Relaxed structures from a DFT study of Ta on Si's site in Si3N4 (P63/m)

They can include metastable forms and reference structures, such as a clean host or a free molecule. Learned potentials proposed many of the starting structures, and made any amorphous part.

A periodic cell (N96Si71Ta, net moment 1 μB), relaxed in HSE06:
168
Lattice="0 -13.173 0 11.4082 -6.5865 0 -3.8027 6.5865 11.6245" pbc="T T T"
Ta 10.954 -17.042 0.726
N 8.729 -15.454 0.724
Si 5.404 -14.687 0.722
Si 10.005 -14.232 0.722
N 5.205 -12.966 0.717
N 1.386 -11.275 0.727
N 8.985 -11.175 0.718
Si 7.389 -10.494 0.713
N 4.818 -8.771 0.727
N 7.603 -8.779 0.722
N 0.019 -8.559 0.723
Si 9.199 -8.11 0.725
Si 1.636 -8.029 0.729
Si 6.217 -7.749 0.728
N 9.034 -6.377 0.727
N 1.477 -6.313 0.733
N 5.149 -4.628 0.732
Si 3.582 -3.894 0.738
N 1.018 -2.156 0.726
N 3.813 -2.184 0.73
Si 2.429 -1.142 0.727
Si 7.828 -15.877 2.185
N 6.26 -15.131 2.165
N 2.406 -13.385 2.194
N 9.938 -13.343 2.194
Si 5.176 -12.019 2.169
Si 2.208 -11.663 2.188
Si 9.813 -11.616 2.179
N 3.798 -10.977 2.187
N 6.585 -11.007 2.158
Si 4.01 -9.264 2.181
N 10.03 -8.553 2.186
N 2.432 -8.541 2.18
N 6.187 -6.799 2.179
Si 8.925 -5.464 2.224
Si 1.391 -5.399 2.19
Si 5.983 -5.077 2.181
N 0.001 -4.374 2.179
N 2.78 -4.373 2.198
N 7.566 -4.406 2.18
Si 0.214 -2.657 2.182
N 10.28 -17.627 2.45
N 8.622 -15.354 3.634
Si 5.41 -14.692 3.623
Si 10.017 -14.325 3.631
N 5.212 -12.971 3.617
N 8.984 -11.178 3.63
Si 7.387 -10.508 3.607
N -0.004 -8.783 3.645
N 4.819 -8.766 3.632
N 7.591 -8.799 3.622
Si 1.59 -8.102 3.632
Si 9.182 -8.131 3.646
Si 6.222 -7.747 3.633
N 1.406 -6.375 3.627
N 5.167 -4.623 3.638
Si 3.594 -3.9 3.646
N 1.023 -2.168 3.639
N 3.818 -2.19 3.64
Si 2.433 -1.155 3.643
N 1.381 -11.202 3.659
N 8.946 -6.424 3.674
Si -0.205 -10.503 3.757
N 6.586 -11.015 5.047
Si 5.181 -12.028 5.07
Si 2.219 -11.656 5.105
N 3.808 -10.98 5.092
Si 4.013 -9.264 5.083
N 2.427 -8.557 5.083
N -1.41 -6.791 5.081
N 6.188 -6.796 5.084
Si 1.382 -5.433 5.085
Si 8.98 -5.448 5.11
Si -1.585 -5.063 5.074
Si 6.014 -5.071 5.084
N 0.006 -4.391 5.078
N 2.781 -4.409 5.089
N 7.606 -4.396 5.088
Si 0.213 -2.675 5.088
Si 7.819 -2.681 5.088
N -1.375 -1.979 5.094
N 6.235 -1.976 5.078
N 2.399 -0.208 5.097
N -1.019 2.153 5.179
N 8.626 -15.348 6.537
N 5.201 -12.982 6.515
N 8.99 -11.201 6.52
Si 7.4 -10.508 6.479
N 0.003 -8.788 6.549
N 4.822 -8.766 6.535
N 7.604 -8.79 6.521
Si 1.594 -8.111 6.539
Si 9.195 -8.114 6.546
Si -1.377 -7.744 6.534
Si 6.224 -7.745 6.534
N 1.408 -6.387 6.533
N 5.178 -4.617 6.533
Si 3.591 -3.916 6.539
N 1.017 -2.176 6.542
N 3.801 -2.202 6.542
Si 5.393 -1.53 6.528
Si 2.422 -1.158 6.546
N 1.385 -11.201 6.561
Si -0.204 -10.505 6.596
N 9.004 -6.392 6.565
N 6.587 -11.021 7.897
Si 5.179 -12.037 7.969
N 3.808 -10.983 7.997
Si 4.017 -9.269 7.985
N 2.435 -8.558 7.991
N -1.4 -6.794 7.982
N 6.19 -6.791 7.985
Si 1.379 -5.437 7.985
Si -1.584 -5.07 7.974
Si 6.015 -5.063 7.984
N 0.005 -4.393 7.98
N 2.783 -4.423 7.985
N 7.607 -4.391 7.992
Si 0.21 -2.677 7.993
Si 7.819 -2.675 7.989
N -1.377 -1.973 8
N 6.23 -1.981 7.981
N 2.387 -0.21 7.998
Si -2.425 1.152 8.008
Si 2.217 1.514 8.007
N -1.023 2.174 8.03
Si 7.4 -10.503 9.318
N 0.018 -8.776 9.446
N 4.82 -8.767 9.438
N 7.6 -8.782 9.427
Si 1.609 -8.103 9.446
Si -1.369 -7.742 9.436
Si 6.214 -7.737 9.437
N 1.413 -6.382 9.44
N -2.422 -4.616 9.42
N 5.178 -4.593 9.428
Si 3.582 -3.921 9.436
N 1.016 -2.18 9.446
N 3.788 -2.213 9.445
Si 5.378 -1.545 9.429
Si 2.42 -1.161 9.447
N 5.145 0.162 9.405
N -2.78 4.419 9.439
Si -2.214 -1.516 9.451
N -2.401 0.21 9.465
N 1.368 1.965 9.453
Si -0.206 2.687 9.462
N 6.477 -11.04 10.627
N 3.765 -10.992 10.903
Si 4.026 -9.291 10.887
N 2.458 -8.544 10.905
N -1.396 -6.798 10.885
N 6.134 -6.756 10.874
Si 1.374 -5.431 10.89
Si -1.595 -5.077 10.89
Si 6.009 -5.03 10.882
N -0.005 -4.39 10.886
N 2.782 -4.42 10.89
N 7.606 -4.373 10.894
Si 0.207 -2.678 10.896
Si 7.819 -2.657 10.894
N -1.37 -1.954 10.902
N 6.227 -1.967 10.889
N 2.385 -0.213 10.902
Si 5.124 1.122 10.855
Si -2.413 1.187 10.9
Si 2.182 1.509 10.908
N -1.023 2.213 10.905

A periodic cell (N96Si71Ta, charge -1), relaxed in HSE06:
168
Lattice="0 -13.173 0 11.4082 -6.5865 0 -3.8027 6.5865 11.6245" pbc="T T T"
Si -0.173 -10.49 0.574
N 8.62 -15.346 0.723
Si 5.409 -14.69 0.729
Si 10.017 -14.323 0.715
N 5.202 -12.97 0.716
N 1.407 -11.188 0.686
N 8.978 -11.185 0.707
Si 7.385 -10.505 0.719
N 0.003 -8.766 0.682
N 4.817 -8.772 0.725
N 7.59 -8.797 0.73
Si 1.593 -8.094 0.721
Si 9.177 -8.098 0.73
Si 6.222 -7.747 0.733
N 1.408 -6.369 0.733
N 8.955 -6.4 0.743
N 5.168 -4.624 0.737
Si 3.597 -3.903 0.747
N 1.02 -2.166 0.722
N 3.817 -2.191 0.732
Si 2.431 -1.153 0.721
N 10.332 -17.633 1.847
Si 7.823 -15.882 2.174
N 6.258 -15.119 2.189
N 2.397 -13.382 2.167
N 9.935 -13.343 2.151
Si 5.156 -12.022 2.171
Si 2.18 -11.655 2.185
Si 9.811 -11.619 2.16
N 3.783 -10.979 2.171
N 6.577 -11.03 2.163
Si 4 -9.267 2.176
N 10.017 -8.601 2.17
N 2.426 -8.539 2.176
N 6.166 -6.807 2.187
Si 1.392 -5.408 2.178
Si 5.993 -5.082 2.191
N 0.003 -4.384 2.175
N 2.778 -4.375 2.188
N 7.559 -4.399 2.178
Si 0.208 -2.666 2.175
Si 8.986 -5.394 2.272
N 8.728 -15.451 3.632
Si 5.397 -14.686 3.632
Si 10.005 -14.233 3.627
N 5.187 -12.966 3.627
N 1.342 -11.275 3.634
N 8.978 -11.19 3.622
Ta -0.573 -10.469 3.633
Si 7.37 -10.532 3.618
N 4.807 -8.778 3.631
N 7.57 -8.83 3.627
N -0.003 -8.565 3.627
Si 9.171 -8.184 3.631
Si 1.612 -8.051 3.631
Si 6.213 -7.76 3.633
N 8.978 -6.493 3.633
N 1.479 -6.325 3.634
N 5.148 -4.629 3.639
Si 3.585 -3.896 3.644
N 1.014 -2.162 3.631
N 3.806 -2.184 3.637
Si 2.42 -1.141 3.633
Si 8.983 -5.395 4.995
Si 5.156 -12.024 5.084
Si 2.181 -11.655 5.082
N 3.783 -10.979 5.091
N 6.577 -11.031 5.071
Si 4.001 -9.267 5.086
N 2.426 -8.541 5.085
N -1.472 -6.758 5.103
N 6.165 -6.806 5.079
Si 1.394 -5.408 5.088
Si 5.991 -5.081 5.086
Si -1.595 -5.034 5.084
N 0.004 -4.385 5.08
N 2.778 -4.375 5.101
N 7.557 -4.399 5.093
Si 0.209 -2.667 5.087
Si 7.821 -2.709 5.09
N -1.39 -2.013 5.091
N 6.255 -1.947 5.075
N 2.397 -0.208 5.1
N -1.077 2.124 5.418
N 8.617 -15.346 6.541
N 5.198 -12.971 6.538
N 8.982 -11.184 6.534
Si 7.388 -10.506 6.508
N 4.818 -8.771 6.536
N 7.591 -8.797 6.521
Si 1.594 -8.096 6.54
Si 9.178 -8.096 6.531
Si -1.391 -7.739 6.538
Si 6.223 -7.746 6.532
N 1.416 -6.37 6.533
N 8.951 -6.399 6.526
N 5.163 -4.625 6.542
Si 3.594 -3.901 6.549
N 1.021 -2.168 6.54
N 3.814 -2.191 6.546
Si 5.406 -1.517 6.536
Si 2.43 -1.152 6.547
N 1.407 -11.189 6.582
N 0.003 -8.768 6.574
Si -0.173 -10.492 6.69
N 6.592 -11.016 7.949
Si 5.187 -12.027 7.996
N 3.818 -10.978 8.012
Si 4.019 -9.263 7.992
N 2.434 -8.552 7.992
N -1.409 -6.79 7.99
N 6.183 -6.795 7.985
Si 1.383 -5.427 7.988
Si -1.584 -5.063 7.975
Si 6.02 -5.069 7.984
N 0.005 -4.387 7.978
N 2.781 -4.405 7.996
N 7.609 -4.392 7.992
Si 0.206 -2.667 7.988
Si 7.818 -2.68 7.993
N -1.377 -1.965 7.986
N 6.233 -1.971 7.992
N 2.401 -0.208 8.005
Si -2.418 1.141 7.967
Si 2.233 1.518 8.019
N -1.01 2.163 8.098
Si 7.406 -10.503 9.377
N 4.824 -8.761 9.443
N 7.608 -8.784 9.415
Si 1.597 -8.109 9.447
Si -1.377 -7.745 9.441
Si 6.227 -7.742 9.436
N 1.411 -6.384 9.436
N -2.411 -4.609 9.422
N 5.18 -4.614 9.434
Si 3.595 -3.913 9.444
N 1.018 -2.174 9.442
Si -2.211 -1.514 9.437
Si 5.393 -1.52 9.447
N -2.404 0.206 9.449
N 5.206 0.199 9.446
N -2.786 4.417 9.446
N 0.007 -8.786 9.464
N 3.802 -2.199 9.45
Si 2.423 -1.157 9.454
N 1.394 1.976 9.474
Si -0.198 2.668 9.51
N 6.597 -11.01 10.79
Si 5.194 -12.035 10.925
N 3.814 -10.981 10.91
Si 4.022 -9.27 10.896
N 2.437 -8.555 10.898
N -1.399 -6.794 10.888
N 6.19 -6.787 10.886
Si 1.384 -5.436 10.888
Si -1.572 -5.068 10.875
Si 6.014 -5.06 10.887
N 0.014 -4.39 10.874
N 2.788 -4.423 10.889
N 7.604 -4.385 10.896
Si 0.211 -2.673 10.894
Si 7.81 -2.667 10.898
N -1.371 -1.962 10.893
N 6.225 -1.971 10.899
N 2.383 -0.211 10.907
Si -2.426 1.158 10.897
Si 2.226 1.516 10.921
N -1.023 2.178 10.939

A periodic cell (N96Si71Ta, charge -2, net moment 1 μB), relaxed in HSE06:
168
Lattice="0 -13.173 0 11.4082 -6.5865 0 -3.8027 6.5865 11.6245" pbc="T T T"
Si 11.136 -17.014 0.729
N 8.625 -15.364 0.72
Si 5.491 -14.732 0.725
Si 9.99 -14.289 0.717
Ta 2.713 -14.045 0.732
N 5.104 -13.012 0.729
N 8.987 -11.187 0.726
N 1.299 -11.037 0.731
Si 7.394 -10.508 0.73
N 7.612 -8.794 0.735
N -0.044 -8.716 0.725
N 4.819 -8.736 0.737
Si 1.571 -8.1 0.731
Si 9.214 -8.12 0.73
Si 6.236 -7.751 0.741
N 1.388 -6.372 0.728
N 9.025 -6.39 0.728
N 5.181 -4.747 0.73
Si 3.623 -3.983 0.727
N 4.031 -2.356 0.724
N 1.002 -2.164 0.731
Si 2.248 -11.702 2.041
N 10.353 -17.551 2.188
Si 7.838 -15.871 2.184
N 6.292 -15.11 2.207
N 9.947 -13.359 2.173
Si 5.147 -12.011 2.184
Si 9.817 -11.632 2.186
N 6.592 -11.032 2.176
N 3.822 -10.938 2.2
Si 4.004 -9.245 2.186
N 10.031 -8.568 2.195
N 2.429 -8.518 2.179
N 6.228 -6.816 2.203
Si 1.369 -5.433 2.184
Si 8.992 -5.44 2.182
Si 6.018 -5.102 2.186
N -0.003 -4.392 2.194
N 2.792 -4.445 2.182
N 7.6 -4.409 2.177
Si 0.239 -2.661 2.169
N 2.178 -13.303 2.523
N 8.631 -15.371 3.634
Si 5.376 -14.69 3.626
Si 10.011 -14.326 3.609
N 5.204 -12.967 3.636
N 8.975 -11.196 3.642
N 1.401 -11.1 3.626
Si -0.188 -10.493 3.627
Si 7.386 -10.516 3.636
N -0.02 -8.764 3.618
N 7.601 -8.8 3.647
N 4.814 -8.75 3.644
Si 1.578 -8.116 3.631
Si 9.197 -8.123 3.64
Si 6.227 -7.758 3.649
N 1.389 -6.386 3.638
N 9.015 -6.394 3.635
N 5.17 -4.626 3.628
Si 3.579 -3.912 3.63
N 1.008 -2.267 3.69
N 3.783 -2.194 3.654
Si 2.352 -1.181 3.758
Si 2.184 -11.653 5.049
Si 5.166 -12.022 5.089
N 3.792 -10.985 5.097
N 6.577 -11.005 5.091
Si 3.997 -9.272 5.083
N 2.424 -8.544 5.088
N -1.446 -6.799 5.052
N 6.193 -6.799 5.094
Si 1.367 -5.446 5.091
Si 8.987 -5.436 5.082
Si -1.614 -5.078 5.102
Si 6.003 -5.075 5.082
N -0.022 -4.424 5.122
N 2.775 -4.427 5.088
N 7.594 -4.405 5.071
Si 0.189 -2.715 5.119
Si 7.8 -2.689 5.071
N -1.387 -1.985 5.103
N 6.214 -1.979 5.081
N -1.022 2.168 5.081
N 2.359 -0.211 5.19
N 8.607 -15.379 6.517
N 5.21 -12.975 6.543
N 1.373 -11.199 6.544
N 8.968 -11.201 6.549
Si -0.213 -10.51 6.533
Si 7.388 -10.506 6.548
N -0.015 -8.791 6.516
N 4.809 -8.771 6.535
N 7.593 -8.785 6.549
Si 1.578 -8.116 6.538
Si 9.187 -8.114 6.549
Si -1.406 -7.756 6.485
Si 6.211 -7.752 6.542
N 1.402 -6.392 6.545
N 9.008 -6.388 6.535
N 5.16 -4.625 6.532
Si 3.573 -3.921 6.542
Si 5.377 -1.529 6.536
N 1.005 -2.207 6.572
N 3.784 -2.206 6.558
Si 2.396 -1.166 6.596
N -1.445 -6.802 7.893
Si 5.185 -12.022 7.996
N 3.798 -10.987 7.996
N 6.579 -10.997 7.999
Si 4.004 -9.271 7.987
N 2.419 -8.562 7.991
N 6.166 -6.798 7.987
Si 1.357 -5.44 7.998
Si -1.624 -5.072 8.04
Si 5.996 -5.077 7.983
N -0.017 -4.405 8.005
N 2.772 -4.427 7.996
N 7.585 -4.422 7.959
Si 0.191 -2.694 8.019
Si 7.793 -2.71 7.97
N -1.38 -1.958 8.001
N 6.214 -1.988 7.982
N 2.388 -0.21 8.031
Si -2.428 1.145 7.99
Si 2.203 1.516 7.992
N -1.021 2.159 7.99
Si -1.445 -7.769 9.325
N -0.016 -8.783 9.42
N 4.83 -8.779 9.427
Si 1.577 -8.106 9.447
Si 6.211 -7.737 9.443
N 1.401 -6.383 9.449
N 5.172 -4.613 9.435
Si 3.58 -3.931 9.45
N 3.797 -2.216 9.45
Si 5.392 -1.537 9.446
N -2.414 0.203 9.442
N 5.215 0.193 9.444
Si -0.218 2.673 9.448
N -2.795 4.324 9.398
Si 7.416 -10.491 9.455
N 7.587 -8.762 9.454
N -2.408 -4.519 9.463
N 1.01 -2.168 9.457
Si -2.224 -1.527 9.455
Si 2.422 -1.172 9.464
N 1.374 1.964 9.454
N -1.605 -6.717 10.562
Si 5.19 -12.026 10.897
N 3.799 -10.994 10.896
N 6.549 -10.962 10.893
Si 4.037 -9.283 10.88
N 2.491 -8.523 10.868
N 6.147 -6.773 10.884
Si 1.343 -5.426 10.9
Si 6.015 -5.045 10.892
N 0.018 -4.352 10.893
N 2.789 -4.447 10.909
N 7.603 -4.391 10.887
Si 0.2 -2.659 10.912
N 6.228 -1.982 10.89
N -1.374 -1.932 10.908
N 2.426 -0.229 10.905
Si -2.432 1.155 10.897
Si 2.217 1.486 10.897
N -1.008 2.141 10.896
Si -3.564 3.927 10.918
Si -1.556 -5.116 11.045
